Relaxed structures: I-42m NiSi3P4(102) on P42/nmc ZrO2(001)

1 cell of NiSi3P4(102) on 6 of ZrO2(001), with [010] along [110]; the film is strained by +4.5% and −1.4% in the plane and −0.2% along its normal. The learned potential PET-MAD placed the film on the substrate, for up to three pairs of terminations. DFT then relaxed up to 6 Å on each side of the interface, with the rest of the substrate held and the rest of the film rigid, and the same atoms of each slab alone.

The interface (13 Ni, 84 O, 52 P, 39 Si and 42 Zr atoms), relaxed in r2SCAN+rVV10:
230
Lattice="3.5958 3.5958 0 -10.7875 10.7875 0 0 0 56" pbc="T T F"
O -1.817 3.603 7.104
O 1.779 3.603 7.104
O -5.412 7.199 7.104
O -1.817 7.199 7.104
O -9.008 10.795 7.104
O -5.412 10.795 7.104
Zr 1.781 1.804 8.052
Zr -1.815 5.4 8.052
Zr 1.781 5.4 8.052
Zr -5.41 8.995 8.052
Zr -1.815 8.995 8.052
Zr -5.41 12.591 8.052
O -0.016 1.808 8.989
O -3.612 5.404 8.989
O -0.016 5.404 8.989
O -7.208 9 8.989
O -3.612 9 8.989
O -7.208 12.596 8.989
O -1.815 3.605 9.721
O 1.781 3.605 9.721
O -5.41 7.201 9.721
O -1.815 7.201 9.721
O -9.006 10.796 9.721
O -5.41 10.796 9.721
Zr -0.019 3.597 10.691
Zr 3.577 3.597 10.691
Zr -3.615 7.193 10.691
Zr -0.019 7.193 10.691
Zr -7.211 10.789 10.691
Zr -3.615 10.789 10.691
O -0.006 1.799 11.697
O -3.602 5.395 11.697
O -0.007 5.395 11.697
O -7.198 8.991 11.697
O -3.602 8.991 11.697
O -7.198 12.587 11.697
O -1.8 3.596 12.301
O 1.796 3.596 12.301
O -5.395 7.192 12.301
O -1.799 7.192 12.301
O -8.991 10.788 12.301
O -5.395 10.788 12.301
Zr -1.798 1.798 13.311
Zr 1.798 1.798 13.311
Zr -5.394 5.394 13.311
Zr -1.798 5.394 13.311
Zr -8.99 8.99 13.311
Zr -5.394 8.99 13.311
O 0 1.798 14.352
O -3.596 5.394 14.352
O 0 5.394 14.352
O -7.192 8.99 14.352
O -3.596 8.99 14.352
O -7.192 12.585 14.352
O -1.798 3.596 14.87
O 1.798 3.596 14.87
O -5.394 7.192 14.87
O -1.798 7.192 14.87
O -8.99 10.787 14.87
O -5.394 10.787 14.87
Zr 0 0 15.912
Zr -3.596 3.596 15.912
Zr 0 3.596 15.912
Zr -7.192 7.192 15.912
Zr -3.596 7.192 15.912
Zr -7.192 10.787 15.912
O 0 1.798 16.953
O -3.596 5.394 16.953
O 0 5.394 16.953
O -7.192 8.99 16.953
O -3.596 8.99 16.953
O -7.192 12.585 16.953
O -1.798 3.596 17.471
O 1.798 3.596 17.471
O -5.394 7.192 17.471
O -1.798 7.192 17.471
O -8.99 10.787 17.471
O -5.394 10.787 17.471
Zr -1.798 1.798 18.512
Zr 1.798 1.798 18.512
Zr -5.394 5.394 18.512
Zr -1.798 5.394 18.512
Zr -8.99 8.99 18.512
Zr -5.394 8.99 18.512
O -7.179 12.773 19.437
O -3.612 5.243 19.482
O 0.012 5.58 19.463
O 0.003 1.715 19.59
O -7.198 8.888 19.573
O -3.605 9.062 19.568
O -1.724 3.617 20.074
O -5.325 7.219 20.144
O -1.885 7.207 20.075
O -5.503 10.716 20.14
O -8.891 10.793 20.113
O 1.736 3.556 20.208
Zr -3.615 3.64 21.008
Zr -3.624 10.802 21.008
Zr -7.107 14.225 21.05
Zr -0.046 3.358 21.2
Zr -3.564 7.4 21.24
Zr -7.216 10.522 21.345
O -0.047 5.332 21.973
O -3.521 5.51 22.025
O -7.16 12.442 22.003
O -0.295 1.539 22.222
O -7.686 8.72 22.21
O -3.351 9.218 22.223
O -1.83 3.599 22.68
O -1.666 7.288 22.677
O -9.184 10.672 22.821
O -5.111 7.497 22.927
O 1.301 3.339 23.028
O -5.826 10.416 22.979
Zr 1.479 5.33 23.483
Zr -1.713 5.441 23.605
Zr -5.14 5.57 23.603
Zr -5.753 12.365 23.741
Zr 1.362 1.545 23.977
Zr -4.865 9.081 24.287
O -7.559 12.321 24.524
O -3.415 5.521 24.628
O -0.037 5.835 24.591
O -3.02 8.803 24.837
O -0.786 1.515 25.011
O -4.374 11.083 25.073
Si -9.137 10.361 26.284
P -1.76 4.212 26.402
Ni -3.843 5.14 26.449
P -4.898 7.165 26.361
Si -7.079 7.765 26.472
P -6.921 9.935 26.471
Si -0.922 2.141 26.578
P 1.276 1.824 26.66
P -1.23 7.64 28.014
Si -0.765 5.308 28.075
Si -3.641 8.023 28.081
P -6.428 12.959 28.173
P 1.515 4.899 28.302
P -4.173 10.248 28.297
Ni -6.213 10.836 28.326
Si 2.174 2.736 28.427
Ni -1.175 2.266 30.036
P -1.639 4.4 29.975
Si -3.921 4.914 29.981
Si -6.604 7.574 29.998
P -7.035 9.832 30.005
Si -9.236 10.314 30.049
P 0.949 1.773 30.079
P -4.329 7.181 30.089
Si 1.951 2.68 31.845
P 1.509 4.928 31.769
Si -0.754 5.379 31.841
Ni -3.437 8.094 31.848
P -3.903 10.211 31.827
Si -6.151 10.773 31.842
P -1.321 7.63 31.862
P -6.583 13.036 31.92
P 1.037 1.674 33.648
P -4.338 7.179 33.59
Si -1.21 2.236 33.663
P -1.642 4.5 33.741
Si -3.896 4.931 33.666
Si -6.601 7.63 33.662
P -7.168 9.881 33.683
Ni -9.284 10.345 33.669
P -6.589 13.026 35.411
Si 1.936 2.689 35.483
P 1.369 4.941 35.505
Ni -0.748 5.405 35.49
P -1.214 7.521 35.469
Si -3.462 8.083 35.484
Si -6.147 10.778 35.487
P -3.893 10.347 35.562
P -1.649 4.489 37.233
Si -1.206 2.241 37.308
Si -3.911 4.94 37.304
P -4.478 7.192 37.326
Ni -6.595 7.656 37.312
P -7.061 9.772 37.29
Si -9.309 10.334 37.306
P 1.047 1.81 37.383
Ni 1.942 2.715 39.133
P 1.476 4.832 39.111
Si -0.772 5.394 39.127
Si -3.457 8.088 39.129
P -3.9 10.336 39.054
Si -6.162 10.787 39.126
P -6.729 13.039 39.147
P -1.204 7.657 39.205
P 1.041 1.8 40.875
Si -1.222 2.251 40.947
P -4.371 7.083 40.933
Si -6.619 7.645 40.948
P -1.789 4.503 40.968
Ni -3.905 4.966 40.954
P -7.051 9.908 41.026
Si -9.304 10.339 40.95
P -1.21 7.647 42.696
Si 1.917 2.704 42.769
P 1.486 4.968 42.847
Si -0.768 5.399 42.772
Si -3.473 8.098 42.768
P -4.04 10.349 42.789
Ni -6.156 10.813 42.775
P -6.622 12.93 42.754
P -7.005 9.875 44.527
P 0.969 1.751 44.58
P -1.764 4.452 44.565
Si -4.022 4.942 44.583
P -4.433 7.181 44.618
Si -6.673 7.593 44.627
Si -9.272 10.309 44.606
Ni -1.185 2.328 44.717
P 1.286 4.724 46.206
Si -0.83 5.482 46.387
P -1.468 7.706 46.416
P -3.904 10.12 46.448
Si 1.928 2.504 46.501
Si -6.187 10.73 46.521
P -6.568 13.022 46.503
Ni -3.777 7.772 46.636
Si -0.961 2.59 47.1
Si -3.725 5.519 47.572
Si -6.044 7.866 47.636
Ni -8.905 10.688 47.681
P 0.807 1.762 48.223
P -1.731 4.527 48.176
P -6.966 9.788 48.331
P -4.421 7.101 48.906

The strained slab of I-42m NiSi3P4(102) alone (13 Ni, 52 P and 39 Si atoms), relaxed in r2SCAN+rVV10:
104
Lattice="3.5958 3.5958 0 -10.7875 10.7875 0 0 0 38.4" pbc="T T F"
P -7.093 9.848 7.627
P -1.702 4.285 8.23
P -4.427 7.241 8.158
P 1.072 1.724 8.327
Ni -3.536 5.324 8.856
Si -6.362 8.179 8.889
Si -8.723 10.516 8.935
Si -0.901 2.477 9.371
Ni -6.476 10.459 9.847
Si -1.045 5.411 9.979
P -1.253 7.676 10.002
Si -3.524 8.026 9.989
Si 2.012 2.651 10.115
P -4.141 10.341 10.076
P -6.534 12.775 10.1
P 1.233 4.751 10.286
Ni -1.168 2.259 11.786
P 0.963 1.725 11.936
P -1.705 4.413 11.91
Si -3.949 4.968 11.898
Si -6.669 7.582 11.89
P -7.062 9.824 11.861
Si -9.301 10.243 11.928
P -4.379 7.241 11.988
Si 1.932 2.688 13.738
P 1.489 4.936 13.663
Si -0.773 5.387 13.734
Ni -3.457 8.103 13.742
P -3.923 10.219 13.72
Si -6.171 10.781 13.736
P -1.34 7.639 13.756
P -6.602 13.045 13.813
P 1.018 1.683 15.541
P -4.358 7.187 15.484
Si -1.23 2.245 15.557
P -1.662 4.508 15.634
Si -3.915 4.939 15.559
Si -6.62 7.638 15.555
P -7.187 9.89 15.577
Ni -9.304 10.354 15.563
P -6.609 13.034 17.305
Si 1.916 2.698 17.377
P 1.349 4.949 17.398
Ni -0.767 5.413 17.384
P -1.233 7.53 17.363
Si -3.481 8.092 17.378
Si -6.166 10.786 17.381
P -3.913 10.355 17.456
P -1.668 4.498 19.126
Si -1.226 2.25 19.202
Si -3.931 4.949 19.198
P -4.498 7.201 19.219
Ni -6.614 7.664 19.205
P -7.08 9.781 19.184
Si -9.328 10.343 19.199
P 1.028 1.819 19.277
P -3.919 10.345 20.947
Ni 1.922 2.724 21.026
P 1.456 4.84 21.005
Si -0.792 5.402 21.02
Si -3.477 8.097 21.023
Si -6.182 10.796 21.019
P -6.749 13.047 21.04
P -1.223 7.666 21.098
P 1.021 1.808 22.769
Si -1.241 2.259 22.84
Ni -3.925 4.975 22.847
P -4.391 7.092 22.826
Si -6.639 7.654 22.842
Si -9.324 10.348 22.844
P -1.808 4.511 22.862
P -7.07 9.917 22.919
P -1.23 7.655 24.59
P -6.642 12.939 24.647
Si 1.898 2.713 24.663
P 1.466 4.976 24.741
Si -0.787 5.407 24.665
Si -3.492 8.106 24.661
P -4.059 10.358 24.683
Ni -6.176 10.822 24.669
P -7.025 9.883 26.42
P 0.949 1.76 26.473
P -1.784 4.461 26.459
Si -4.042 4.951 26.477
P -4.452 7.189 26.511
Si -6.692 7.602 26.521
Si -9.291 10.317 26.5
Ni -1.204 2.337 26.61
P 1.266 4.732 28.1
Si -0.85 5.49 28.281
P -1.487 7.715 28.31
P -3.924 10.129 28.342
Si 1.908 2.512 28.395
Si -6.207 10.739 28.414
P -6.587 13.031 28.396
Ni -3.796 7.781 28.53
Si -0.981 2.598 28.993
Si -3.744 5.527 29.465
Si -6.063 7.875 29.53
Ni -8.925 10.697 29.574
P 0.787 1.771 30.117
P -1.751 4.535 30.07
P -6.986 9.796 30.225
P -4.441 7.11 30.799
